Relaxed structures from a DFT study of dicobalt hexacarbonyl tert-butylacetylene adsorbed on bare C54-TiSi2(001)

They can include metastable forms and reference structures, such as a clean host or a free molecule. Learned potentials proposed many of the starting structures, and made any amorphous part.

A slab (12 C, 2 Co, 10 H, 6 O, 64 Si and 32 Ti atoms), relaxed in r2SCAN+rVV10 with the first 48 atoms held:
126
Lattice="12.5473 0 0 -1.763 12.492 0 0 0 30" pbc="T T F"
Si 4.962 0.254 5
Ti 2.242 0.781 5
Si 12.07 1.307 5
Si 9.447 1.816 5
Ti 6.727 2.342 5
Si 4.008 2.869 5
Si 1.384 3.377 5
Ti 11.212 3.904 5
Si 8.493 4.43 5
Si 5.869 4.939 5
Ti 3.15 5.465 5
Si 0.43 5.992 5
Si 10.354 6.5 5
Ti 7.635 7.027 5
Si 4.915 7.553 5
Si 2.292 8.062 5
Ti -0.428 8.588 5
Si 9.4 9.115 5
Si 6.776 9.623 5
Ti 4.057 10.15 5
Si 1.337 10.676 5
Si -1.286 11.184 5
Ti 8.542 11.711 5
Si 5.822 12.238 5
Ti 0 0 7.127
Si 9.828 0.527 7.127
Si 7.204 1.035 7.127
Ti 4.485 1.562 7.127
Si 1.765 2.088 7.127
Si 11.689 2.596 7.127
Ti 8.97 3.123 7.127
Si 6.25 3.65 7.127
Si 3.627 4.158 7.127
Ti 0.907 4.684 7.127
Si 10.735 5.211 7.127
Si 8.112 5.719 7.127
Ti 5.392 6.246 7.127
Si 2.673 6.773 7.127
Si 0.049 7.281 7.127
Ti 9.877 7.808 7.127
Si 7.157 8.334 7.127
Si 4.534 8.842 7.127
Ti 1.815 9.369 7.127
Si -0.905 9.896 7.127
Si 9.019 10.404 7.127
Ti 6.299 10.931 7.127
Si 3.58 11.457 7.127
Si 0.956 11.965 7.127
Si 9.892 4.167 9.24
Si 1.832 5.728 9.243
Ti -0.881 6.236 9.243
Ti 3.627 7.788 9.229
Si 3.536 0.535 9.335
Si 0.933 1.008 9.272
Ti 10.778 1.546 9.285
Si 8.065 2.059 9.274
Si 5.419 2.595 9.277
Si -0.028 3.671 9.281
Ti 7.186 4.694 9.289
Si 4.464 5.242 9.286
Si 8.957 6.768 9.257
Si 6.323 7.296 9.25
Si 0.872 8.338 9.278
Si 10.826 8.831 9.318
Ti 8.088 9.356 9.278
Si 5.384 9.921 9.277
Si 2.802 10.334 9.286
Ti 0.064 10.921 9.337
Si 9.873 11.408 9.27
Si 7.23 11.966 9.276
Ti 4.501 12.48 9.321
Ti 2.706 3.118 9.362
Si 11.233 0.068 11.35
Si 10.263 3.025 11.324
Si 2.153 4.596 11.33
Si 6.677 6.152 11.347
Si 7.569 10.738 11.347
Si 7.732 3.283 11.353
Ti 5.016 3.903 11.443
Si -0.43 4.968 11.412
Ti 9.409 5.46 11.39
Si 4.07 6.547 11.426
Ti 1.347 7.025 11.407
Si 11.238 7.498 11.402
Si 8.595 7.917 11.369
Ti 5.881 8.639 11.379
Si 3.184 8.951 11.411
Ti 2.333 11.644 11.421
Si 5.983 1.351 11.491
Ti 0.329 2.256 11.46
Si 0.45 9.531 11.528
Si 5.09 11.203 11.536
Si -0.582 12.139 11.515
Ti 8.579 0.799 11.559
Si 3.272 1.717 11.566
Ti 10.283 10.096 11.563
C 1.808 1.176 12.667
C 4.619 2.272 12.831
C -0.574 10.532 12.921
C 7.006 0.125 12.97
H 2.782 10.513 13.101
O 1.023 2.11 13.237
O 4.757 3.484 13.328
O 8.139 0.507 13.473
O 10.877 10.091 13.463
C 2.385 11.507 13.456
Co 5.251 0.649 13.611
Co 0.499 12.029 13.612
C 2.197 11.945 14.717
C -0.614 12.386 14.922
C 5.903 1.531 14.979
H 1.789 9.374 15.405
H 4.173 10.243 15.42
O 0.407 0.119 15.761
O 6.35 2.131 15.841
H 0.482 10.322 16.128
C 2.416 11.35 16.085
C 1.545 10.086 16.198
C 3.889 10.931 16.221
H 4.559 11.79 16.184
H 2.762 0.133 17.132
H 4.42 0.741 17.148
H 1.725 9.602 17.16
H 4.039 10.425 17.177
C 2.047 12.331 17.198
H 2.209 11.864 18.172

A slab (12 C, 2 Co, 10 H, 6 O, 64 Si and 32 Ti atoms), relaxed in r2SCAN+rVV10 with the first 48 atoms held:
126
Lattice="12.5473 0 0 -1.763 12.492 0 0 0 30" pbc="T T F"
Si 4.962 0.254 5
Ti 2.242 0.781 5
Si 12.07 1.307 5
Si 9.447 1.816 5
Ti 6.727 2.342 5
Si 4.008 2.869 5
Si 1.384 3.377 5
Ti 11.212 3.904 5
Si 8.493 4.43 5
Si 5.869 4.939 5
Ti 3.15 5.465 5
Si 0.43 5.992 5
Si 10.354 6.5 5
Ti 7.635 7.027 5
Si 4.915 7.553 5
Si 2.292 8.062 5
Ti -0.428 8.588 5
Si 9.4 9.115 5
Si 6.776 9.623 5
Ti 4.057 10.15 5
Si 1.337 10.676 5
Si -1.286 11.184 5
Ti 8.542 11.711 5
Si 5.822 12.238 5
Ti 0 0 7.127
Si 9.828 0.527 7.127
Si 7.204 1.035 7.127
Ti 4.485 1.562 7.127
Si 1.765 2.088 7.127
Si 11.689 2.596 7.127
Ti 8.97 3.123 7.127
Si 6.25 3.65 7.127
Si 3.627 4.158 7.127
Ti 0.907 4.684 7.127
Si 10.735 5.211 7.127
Si 8.112 5.719 7.127
Ti 5.392 6.246 7.127
Si 2.673 6.773 7.127
Si 0.049 7.281 7.127
Ti 9.877 7.808 7.127
Si 7.157 8.334 7.127
Si 4.534 8.842 7.127
Ti 1.815 9.369 7.127
Si -0.905 9.896 7.127
Si 9.019 10.404 7.127
Ti 6.299 10.931 7.127
Si 3.58 11.457 7.127
Si 0.956 11.965 7.127
Si 0.922 1.055 9.248
Si 9.873 4.196 9.248
Si 4.48 5.224 9.249
Ti 11.662 6.246 9.239
Si 6.33 7.29 9.248
Ti 8.12 9.368 9.236
Si 9.864 11.434 9.236
Ti 10.774 1.573 9.332
Si 8.069 2.055 9.287
Si 5.409 2.591 9.267
Ti 2.688 3.129 9.293
Si -0.039 3.698 9.273
Ti 7.198 4.696 9.27
Si 1.833 5.701 9.256
Si 8.929 6.808 9.282
Ti 3.599 7.793 9.278
Si 0.895 8.301 9.254
Si 10.82 8.795 9.279
Si 5.381 9.905 9.284
Ti 0.013 10.919 9.32
Si 7.244 11.936 9.31
Si 3.564 0.562 9.375
Si 2.778 10.368 9.35
Ti 4.5 12.464 9.377
Si 2.064 4.46 11.345
Si 6.618 6.078 11.335
Si 4.029 6.374 11.347
Si -0.561 12.397 11.344
Si 11.24 0.032 11.356
Ti 0.3 2.346 11.371
Si 10.218 3.111 11.384
Si 7.668 3.285 11.357
Ti 4.985 3.903 11.428
Si -0.53 4.996 11.431
Ti 9.347 5.513 11.405
Ti 1.326 6.947 11.397
Si 11.192 7.45 11.439
Si 8.618 8.129 11.385
Si 2.902 9.055 11.419
Si 0.46 9.393 11.389
Ti 10.398 10.13 11.37
Si 7.644 10.625 11.41
Si 5.88 1.41 11.505
Si 2.906 1.762 11.505
Ti 5.893 8.616 11.476
Ti 2.193 11.672 11.542
Ti 8.534 0.727 11.556
Si 5.076 11.206 11.575
C 4.277 9.716 12.558
C 4.314 2.212 12.697
C 6.997 0.316 13.043
O 4.374 3.462 13.198
O 5.091 8.725 13.151
H 0.939 11.737 13.281
O 8.12 0.675 13.536
Co 5.235 0.74 13.639
C 1.98 11.916 13.631
Co 3.529 10.843 14.125
C 2.756 9.384 14.691
C 5.857 1.824 14.863
C 2.368 12.248 14.891
O 2.264 8.408 15.034
H 1.999 1.353 15.211
C 4.972 10.829 15.154
O 6.277 2.573 15.616
H -0.075 11.341 15.589
H 3.39 2.197 15.897
O 5.87 10.844 15.86
C 2.693 1.373 16.056
C 3.427 0.029 16.185
C 0.63 11.408 16.421
H 1.113 10.438 16.545
H 2.123 1.571 16.966
H 5.151 0.849 17.239
H 0.064 11.621 17.33
C 4.405 0.064 17.36
H 3.161 11.601 17.457
H 3.863 0.254 18.289

A slab (12 C, 2 Co, 10 H, 6 O, 64 Si and 32 Ti atoms), relaxed in rev-vdW-DF2 with the first 48 atoms held:
126
Lattice="12.6175 0 0 -1.7729 12.5619 0 0 0 30.168" pbc="T T F"
Si 4.99 0.255 5.028
Ti 2.255 0.785 5.028
Si 12.138 1.314 5.028
Si 9.5 1.826 5.028
Ti 6.765 2.355 5.028
Si 4.03 2.885 5.028
Si 1.392 3.396 5.028
Ti 11.275 3.926 5.028
Si 8.541 4.455 5.028
Si 5.902 4.967 5.028
Ti 3.168 5.496 5.028
Si 0.432 6.026 5.028
Si 10.412 6.536 5.028
Ti 7.678 7.066 5.028
Si 4.942 7.595 5.028
Si 2.305 8.107 5.028
Ti -0.43 8.636 5.028
Si 9.453 9.166 5.028
Si 6.814 9.677 5.028
Ti 4.08 10.207 5.028
Si 1.344 10.736 5.028
Si -1.293 11.247 5.028
Ti 8.59 11.777 5.028
Si 5.855 12.306 5.028
Ti 0 0 7.167
Si 9.883 0.53 7.167
Si 7.244 1.041 7.167
Ti 4.51 1.571 7.167
Si 1.775 2.1 7.167
Si 11.755 2.611 7.167
Ti 9.02 3.141 7.167
Si 6.285 3.67 7.167
Si 3.647 4.181 7.167
Ti 0.912 4.71 7.167
Si 10.795 5.24 7.167
Si 8.157 5.751 7.167
Ti 5.422 6.281 7.167
Si 2.688 6.811 7.167
Si 0.049 7.322 7.167
Ti 9.932 7.852 7.167
Si 7.197 8.381 7.167
Si 4.559 8.892 7.167
Ti 1.825 9.421 7.167
Si -0.91 9.951 7.167
Si 9.069 10.462 7.167
Ti 6.334 10.992 7.167
Si 3.6 11.521 7.167
Si 0.961 12.032 7.167
Si 0.936 1.016 9.319
Ti 10.839 1.553 9.333
Si 8.119 2.074 9.327
Si 5.441 2.607 9.322
Si -0.018 3.686 9.326
Si 9.943 4.183 9.292
Ti 7.23 4.72 9.338
Si 4.498 5.269 9.334
Si 1.836 5.752 9.297
Ti 11.731 6.269 9.3
Si 9.016 6.812 9.309
Si 6.351 7.332 9.303
Ti 3.648 7.827 9.279
Si 0.884 8.387 9.326
Ti 8.132 9.41 9.327
Si 5.421 9.976 9.322
Si 2.809 10.387 9.342
Si 9.929 11.48 9.324
Si 7.264 12.032 9.332
Si 3.568 0.538 9.381
Ti 2.721 3.134 9.412
Si 10.875 8.889 9.367
Ti 0.065 10.983 9.387
Ti 4.523 12.55 9.374
Si 11.299 0.084 11.42
Si 10.32 3.026 11.395
Si 7.774 3.309 11.422
Si 2.179 4.614 11.407
Ti 9.47 5.49 11.434
Si 6.726 6.177 11.417
Si 8.648 7.973 11.44
Ti 5.91 8.685 11.428
Si 7.609 10.791 11.417
Ti 0.343 2.273 11.502
Ti 5.054 3.926 11.492
Si -0.419 4.971 11.47
Si 4.1 6.567 11.494
Ti 1.351 7.064 11.452
Si 11.301 7.564 11.461
Si 3.213 8.974 11.485
Ti 2.338 11.717 11.468
Ti 8.621 0.805 11.611
Si 6.015 1.352 11.555
Si 3.263 1.715 11.63
Si 0.472 9.597 11.598
Ti 10.346 10.166 11.616
Si 5.102 11.259 11.606
Si -0.569 12.207 11.575
C 1.796 1.19 12.747
C 4.654 2.268 12.853
C 7.04 0.136 13.024
C -0.57 10.597 12.991
H 2.795 10.539 13.136
O 1 2.121 13.31
O 4.768 3.486 13.374
O 8.176 0.506 13.542
O 10.949 10.149 13.531
C 2.406 11.537 13.509
Co 5.259 0.629 13.682
Co 0.522 12.1 13.681
C 2.234 11.947 14.785
C -0.571 12.444 15.023
C 5.885 1.52 15.069
H 1.858 9.341 15.397
H 4.235 10.235 15.429
O 0.466 0.101 15.879
O 6.315 2.124 15.949
H 0.53 10.26 16.147
C 2.462 11.314 16.138
C 1.603 10.033 16.215
H 4.612 11.782 16.229
C 3.947 10.908 16.252
H 1.787 9.521 17.171
H 4.112 10.379 17.203
H 1.03 12.542 17.245
H 4.464 0.615 17.265
C 2.089 12.258 17.289
H 2.268 11.759 18.253

A slab (12 C, 2 Co, 10 H, 6 O, 64 Si and 32 Ti atoms), relaxed in vdW-DF2 with the first 48 atoms held:
126
Lattice="12.8861 0 0 -1.8106 12.8293 0 0 0 30.81" pbc="T T F"
Si 5.096 0.261 5.135
Ti 2.303 0.802 5.135
Si 12.396 1.342 5.135
Si 9.702 1.865 5.135
Ti 6.909 2.405 5.135
Si 4.116 2.946 5.135
Si 1.421 3.468 5.135
Ti 11.515 4.009 5.135
Si 8.722 4.55 5.135
Si 6.028 5.072 5.135
Ti 3.235 5.613 5.135
Si 0.442 6.154 5.135
Si 10.634 6.676 5.135
Ti 7.841 7.217 5.135
Si 5.048 7.757 5.135
Si 2.354 8.28 5.135
Ti -0.44 8.82 5.135
Si 9.654 9.361 5.135
Si 6.959 9.883 5.135
Ti 4.166 10.424 5.135
Si 1.373 10.964 5.135
Si -1.321 11.486 5.135
Ti 8.773 12.027 5.135
Si 5.979 12.568 5.135
Ti 0 0 7.319
Si 10.093 0.541 7.319
Si 7.399 1.063 7.319
Ti 4.606 1.604 7.319
Si 1.813 2.144 7.319
Si 12.005 2.666 7.319
Ti 9.212 3.207 7.319
Si 6.419 3.749 7.319
Si 3.725 4.27 7.319
Ti 0.931 4.811 7.319
Si 11.025 5.352 7.319
Si 8.331 5.873 7.319
Ti 5.538 6.415 7.319
Si 2.745 6.956 7.319
Si 0.05 7.478 7.319
Ti 10.144 8.019 7.319
Si 7.35 8.559 7.319
Si 4.656 9.081 7.319
Ti 1.864 9.622 7.319
Si -0.929 10.163 7.319
Si 9.262 10.685 7.319
Ti 6.469 11.226 7.319
Si 3.677 11.766 7.319
Si 0.982 12.288 7.319
Si 0.977 1.032 9.494
Ti 11.076 1.581 9.519
Si 8.312 2.115 9.509
Si 5.563 2.662 9.487
Si -0.001 3.745 9.491
Si 10.154 4.241 9.47
Ti 7.403 4.826 9.539
Si 4.584 5.402 9.518
Si 1.897 5.835 9.505
Ti 11.973 6.39 9.52
Si 9.207 6.984 9.484
Si 6.478 7.488 9.492
Si 0.944 8.555 9.508
Si 11.087 9.109 9.52
Ti 8.298 9.614 9.524
Si 5.499 10.169 9.488
Si 2.867 10.649 9.482
Si 10.151 11.727 9.499
Si 7.412 12.29 9.513
Ti 6.433 0 9.583
Si 3.629 0.572 9.562
Ti 2.779 3.192 9.604
Ti 3.725 7.987 9.563
Ti 0.074 11.216 9.595
Si 11.555 0.051 11.612
Si 10.521 3.11 11.636
Si 7.974 3.341 11.621
Ti 9.712 5.616 11.57
Si 6.922 6.366 11.645
Ti 1.35 7.205 11.633
Si 11.497 7.872 11.612
Ti 6.008 8.886 11.61
Si 7.774 11.077 11.617
Ti 2.397 12.001 11.619
Ti 0.307 2.299 11.702
Ti 5.235 4.002 11.681
Si 2.164 4.681 11.667
Si -0.401 4.912 11.654
Si 8.89 8.106 11.683
Ti 8.831 0.839 11.816
Si 6.156 1.359 11.801
Ti 10.553 10.398 11.814
Si -0.575 12.459 11.817
Si 3.346 1.678 11.944
Si 4.298 6.441 11.861
Si 0.389 9.762 11.89
Si 5.321 11.526 11.923
Si 3.471 8.592 12.16
C 1.811 1.167 12.96
C 4.822 2.261 13.025
C 7.234 0.117 13.34
C -0.588 10.801 13.294
H 2.889 10.658 13.39
O 0.974 2.085 13.532
O 4.94 3.489 13.58
C 2.507 11.651 13.711
O 8.35 0.554 13.829
O 11.177 10.41 13.816
Co 5.388 0.568 13.994
Co 0.581 12.32 13.991
C 2.355 12.022 15.008
C 5.955 1.494 15.442
C -0.479 12.697 15.407
H 1.949 9.366 15.546
H 4.369 10.241 15.555
O 0.63 0.092 16.291
O 6.347 2.096 16.341
C 2.611 11.312 16.338
C 1.73 10.026 16.391
H 0.666 10.268 16.368
C 4.108 10.881 16.403
H 4.775 11.745 16.398
H 1.936 9.478 17.314
H 4.288 10.317 17.322
H 4.705 0.281 17.566
C 2.28 12.21 17.556
H 1.232 12.512 17.555
H 2.472 11.661 18.481

A slab (12 C, 2 Co, 10 H, 6 O, 64 Si and 32 Ti atoms), relaxed in optB88-vdW with the first 48 atoms held:
126
Lattice="12.6778 0 0 -1.7814 12.6219 0 0 0 30.312" pbc="T T F"
Si 5.014 0.257 5.052
Ti 2.265 0.789 5.052
Si 12.195 1.321 5.052
Si 9.545 1.835 5.052
Ti 6.797 2.366 5.052
Si 4.05 2.899 5.052
Si 1.398 3.412 5.052
Ti 11.329 3.945 5.052
Si 8.581 4.476 5.052
Si 5.93 4.99 5.052
Ti 3.183 5.522 5.052
Si 0.434 6.054 5.052
Si 10.462 6.568 5.052
Ti 7.714 7.1 5.052
Si 4.966 7.632 5.052
Si 2.316 8.146 5.052
Ti -0.433 8.677 5.052
Si 9.498 9.21 5.052
Si 6.847 9.723 5.052
Ti 4.099 10.256 5.052
Si 1.351 10.787 5.052
Si -1.299 11.3 5.052
Ti 8.631 11.833 5.052
Si 5.883 12.365 5.052
Ti 0 0 7.201
Si 9.93 0.532 7.201
Si 7.279 1.046 7.201
Ti 4.532 1.578 7.201
Si 1.783 2.11 7.201
Si 11.811 2.623 7.201
Ti 9.063 3.156 7.201
Si 6.315 3.688 7.201
Si 3.665 4.201 7.201
Ti 0.916 4.733 7.201
Si 10.847 5.265 7.201
Si 8.196 5.779 7.201
Ti 5.448 6.311 7.201
Si 2.701 6.843 7.201
Si 0.049 7.357 7.201
Ti 9.98 7.889 7.201
Si 7.231 8.421 7.201
Si 4.581 8.934 7.201
Ti 1.834 9.466 7.201
Si -0.914 9.999 7.201
Si 9.113 10.512 7.201
Ti 6.364 11.045 7.201
Si 3.617 11.576 7.201
Si 0.966 12.089 7.201
Si 9.988 4.197 9.33
Si 1.847 5.772 9.339
Ti 11.786 6.296 9.348
Si 9.06 6.852 9.347
Si 6.379 7.37 9.342
Ti 3.666 7.861 9.318
Si 3.581 0.547 9.428
Si 0.944 1.019 9.356
Ti 10.892 1.56 9.373
Si 8.16 2.085 9.367
Si 5.466 2.62 9.357
Si -0.012 3.697 9.361
Ti 7.264 4.747 9.384
Si 4.516 5.301 9.373
Si 0.888 8.427 9.364
Si 10.924 8.942 9.404
Ti 8.166 9.457 9.373
Si 5.442 10.026 9.355
Si 2.828 10.423 9.392
Ti 0.071 11.037 9.431
Si 9.979 11.534 9.363
Si 7.293 12.094 9.372
Ti 4.538 12.611 9.421
Ti 2.737 3.15 9.455
Si 10.359 3.047 11.443
Si 11.354 0.072 11.46
Ti 0.316 2.272 11.546
Si 7.82 3.319 11.462
Ti 5.095 3.952 11.529
Si 2.188 4.639 11.458
Si -0.408 4.95 11.499
Ti 9.523 5.518 11.459
Si 6.753 6.227 11.465
Ti 1.343 7.091 11.485
Si 11.344 7.639 11.49
Si 8.697 7.995 11.492
Ti 5.937 8.737 11.46
Si 7.639 10.864 11.458
Ti 2.356 11.783 11.501
Si 6.049 1.361 11.61
Si 4.12 6.58 11.555
Si 3.248 8.929 11.577
Si -0.573 12.257 11.629
Ti 8.664 0.82 11.662
Si 3.277 1.708 11.696
Si 0.481 9.638 11.659
Ti 10.39 10.221 11.666
Si 5.143 11.321 11.672
C 1.792 1.183 12.775
C 4.691 2.272 12.869
C -0.56 10.65 13.023
C 7.07 0.14 13.068
H 2.827 10.569 13.209
O 0.987 2.11 13.346
O 4.798 3.494 13.403
O 8.2 0.519 13.595
O 11.021 10.203 13.576
C 2.432 11.565 13.552
Co 5.27 0.626 13.741
Co 0.549 12.165 13.74
C 2.259 11.983 14.828
C 5.892 1.527 15.131
C -0.545 12.507 15.089
H 1.854 9.378 15.441
H 4.246 10.247 15.452
O 0.5 0.093 15.947
O 6.326 2.131 16.007
H 0.551 10.309 16.213
C 2.493 11.343 16.179
H 4.647 11.788 16.24
C 1.619 10.069 16.263
C 3.976 10.922 16.276
H 1.811 9.553 17.212
H 4.149 10.395 17.222
H 4.536 0.573 17.312
C 2.141 12.288 17.337
H 1.089 12.587 17.301
H 2.318 11.784 18.294

The free adsorbate (12 C, 2 Co, 10 H and 6 O atoms), relaxed in optB88-vdW:
30
pbc="F F F"
C -0.106 2.025 1.536
C 0.247 1.5 0.129
C -0.395 2.427 -0.925
C 1.771 1.495 -0.048
C -0.335 0.12 -0.029
C -1.502 -0.523 -0.201
Co -0.408 -1.519 1.09
C 1.303 -1.632 1.648
O 2.386 -1.685 2.028
C -1.043 -3.205 1.109
O -1.447 -4.28 1.121
C -1.208 -0.939 2.554
O -1.754 -0.572 3.498
Co -0.158 -1.341 -1.365
C -0.322 -0.423 -2.864
O -0.43 0.15 -3.857
C 1.604 -1.699 -1.411
O 2.73 -1.928 -1.427
C -1.018 -2.843 -1.886
O -1.597 -3.773 -2.229
H 0.249 3.058 1.641
H 0.371 1.419 2.314
H -1.19 2.017 1.703
H -1.487 2.437 -0.829
H -0.028 3.452 -0.785
H -0.137 2.114 -1.942
H 2.256 0.836 0.68
H 2.048 1.159 -1.054
H 2.169 2.508 0.094
H -2.567 -0.355 -0.294

A slab (64 Si and 32 Ti atoms), relaxed in vdW-DF2 with the first 48 atoms held:
96
Lattice="12.8861 0 0 -1.8106 12.8293 0 0 0 30.81" pbc="T T F"
Si 5.096 0.261 5.135
Ti 2.303 0.802 5.135
Si 12.396 1.342 5.135
Si 9.702 1.865 5.135
Ti 6.909 2.405 5.135
Si 4.116 2.946 5.135
Si 1.421 3.468 5.135
Ti 11.515 4.009 5.135
Si 8.722 4.55 5.135
Si 6.028 5.072 5.135
Ti 3.235 5.613 5.135
Si 0.442 6.154 5.135
Si 10.634 6.676 5.135
Ti 7.841 7.217 5.135
Si 5.048 7.757 5.135
Si 2.354 8.28 5.135
Ti -0.44 8.82 5.135
Si 9.654 9.361 5.135
Si 6.959 9.883 5.135
Ti 4.166 10.424 5.135
Si 1.373 10.964 5.135
Si -1.321 11.486 5.135
Ti 8.773 12.027 5.135
Si 5.979 12.568 5.135
Ti 0 0 7.319
Si 10.093 0.541 7.319
Si 7.399 1.063 7.319
Ti 4.606 1.604 7.319
Si 1.813 2.144 7.319
Si 12.005 2.666 7.319
Ti 9.212 3.207 7.319
Si 6.419 3.749 7.319
Si 3.725 4.27 7.319
Ti 0.931 4.811 7.319
Si 11.025 5.352 7.319
Si 8.331 5.873 7.319
Ti 5.538 6.415 7.319
Si 2.745 6.956 7.319
Si 0.05 7.478 7.319
Ti 10.144 8.019 7.319
Si 7.35 8.559 7.319
Si 4.656 9.081 7.319
Ti 1.864 9.622 7.319
Si -0.929 10.163 7.319
Si 9.262 10.685 7.319
Ti 6.469 11.226 7.319
Si 3.677 11.766 7.319
Si 0.982 12.288 7.319
Si 6.467 7.484 9.445
Si 3.664 0.525 9.52
Si 0.975 0.984 9.503
Ti 11.055 1.602 9.534
Si 8.264 2.166 9.492
Si 5.562 2.624 9.485
Ti 2.792 3.174 9.55
Si 0.017 3.789 9.489
Si 10.142 4.258 9.488
Ti 7.39 4.824 9.534
Si 4.59 5.401 9.508
Si 1.913 5.822 9.489
Ti 11.968 6.414 9.523
Si 1.072 8.524 9.481
Si 10.972 9.133 9.475
Si 5.425 10.183 9.486
Si 10.059 11.77 9.529
Si 7.443 12.301 9.496
Ti 6.46 0.003 9.62
Si 9.258 7.045 9.567
Ti 3.723 7.988 9.586
Ti 8.278 9.637 9.553
Si 2.831 10.738 9.552
Ti 0.033 11.194 9.625
Si -0.433 8.736 11.349
Ti 0.42 2.394 11.542
Ti 5.068 4.019 11.545
Si 6.646 11.194 11.547
Si 10.627 3.111 11.643
Ti 9.626 5.588 11.6
Si 6.963 6.403 11.597
Ti 1.489 7.115 11.634
Ti 5.949 8.777 11.556
Si 11.383 0.036 11.725
Ti 8.82 0.906 11.662
Si 3.373 1.715 11.675
Si 7.998 3.401 11.655
Si 2.109 4.58 11.654
Si -0.461 4.952 11.661
Si 8.926 8.194 11.745
Ti 10.552 10.434 11.679
Ti 2.345 12.052 11.673
Si 6.114 1.675 11.794
Si -0.835 12.732 11.797
Si 4.403 6.468 11.935
Si 3.48 8.585 12.296
Si 0.215 10.759 12.55
Si 4.809 12.363 12.603

A slab (64 Si and 32 Ti atoms), relaxed in optB88-vdW with the first 48 atoms held:
96
Lattice="12.6778 0 0 -1.7814 12.6219 0 0 0 30.312" pbc="T T F"
Si 5.014 0.257 5.052
Ti 2.265 0.789 5.052
Si 12.195 1.321 5.052
Si 9.545 1.835 5.052
Ti 6.797 2.366 5.052
Si 4.05 2.899 5.052
Si 1.398 3.412 5.052
Ti 11.329 3.945 5.052
Si 8.581 4.476 5.052
Si 5.93 4.99 5.052
Ti 3.183 5.522 5.052
Si 0.434 6.054 5.052
Si 10.462 6.568 5.052
Ti 7.714 7.1 5.052
Si 4.966 7.632 5.052
Si 2.316 8.146 5.052
Ti -0.433 8.677 5.052
Si 9.498 9.21 5.052
Si 6.847 9.723 5.052
Ti 4.099 10.256 5.052
Si 1.351 10.787 5.052
Si -1.299 11.3 5.052
Ti 8.631 11.833 5.052
Si 5.883 12.365 5.052
Ti 0 0 7.201
Si 9.93 0.532 7.201
Si 7.279 1.046 7.201
Ti 4.532 1.578 7.201
Si 1.783 2.11 7.201
Si 11.811 2.623 7.201
Ti 9.063 3.156 7.201
Si 6.315 3.688 7.201
Si 3.665 4.201 7.201
Ti 0.916 4.733 7.201
Si 10.847 5.265 7.201
Si 8.196 5.779 7.201
Ti 5.448 6.311 7.201
Si 2.701 6.843 7.201
Si 0.049 7.357 7.201
Ti 9.98 7.889 7.201
Si 7.231 8.421 7.201
Si 4.581 8.934 7.201
Ti 1.834 9.466 7.201
Si -0.914 9.999 7.201
Si 9.113 10.512 7.201
Ti 6.364 11.045 7.201
Si 3.617 11.576 7.201
Si 0.966 12.089 7.201
Ti 10.869 1.576 9.334
Ti 7.256 4.734 9.334
Ti 3.64 7.888 9.334
Ti 0.026 11.046 9.334
Ti 6.339 0 9.441
Si 3.624 0.499 9.357
Si 0.95 0.988 9.377
Si 8.115 2.167 9.383
Si 5.44 2.653 9.355
Ti 2.724 3.155 9.447
Si 0.008 3.658 9.355
Si 10.01 4.143 9.384
Si 4.498 5.325 9.377
Si 1.824 5.812 9.357
Ti -0.891 6.31 9.44
Si 9.071 6.81 9.357
Si 6.399 7.298 9.377
Si 0.886 8.479 9.384
Si 10.888 8.964 9.355
Ti 8.173 9.467 9.447
Si 5.457 9.969 9.354
Si 2.781 10.455 9.385
Si 9.946 11.636 9.378
Si 7.273 12.122 9.357
Ti 8.519 0.842 11.478
Si 3.279 1.611 11.513
Si 5.816 1.551 11.511
Ti 0.558 2.32 11.473
Ti 4.889 3.991 11.472
Si 2.169 4.7 11.513
Si -0.368 4.761 11.511
Ti 9.608 5.469 11.479
Ti 1.289 7.153 11.479
Si 8.728 7.921 11.514
Si 11.264 7.86 11.51
Ti 6.008 8.632 11.471
Ti 10.337 10.3 11.472
Si 7.617 11.012 11.514
Si 5.08 11.072 11.511
Ti 2.377 11.78 11.48
Si 11.316 0.384 11.585
Si 10.462 2.732 11.607
Si 7.664 3.578 11.608
Si 6.814 5.923 11.589
Si 4.085 6.701 11.59
Si 3.231 9.047 11.607
Si 0.433 9.891 11.609
Si -0.42 12.235 11.589
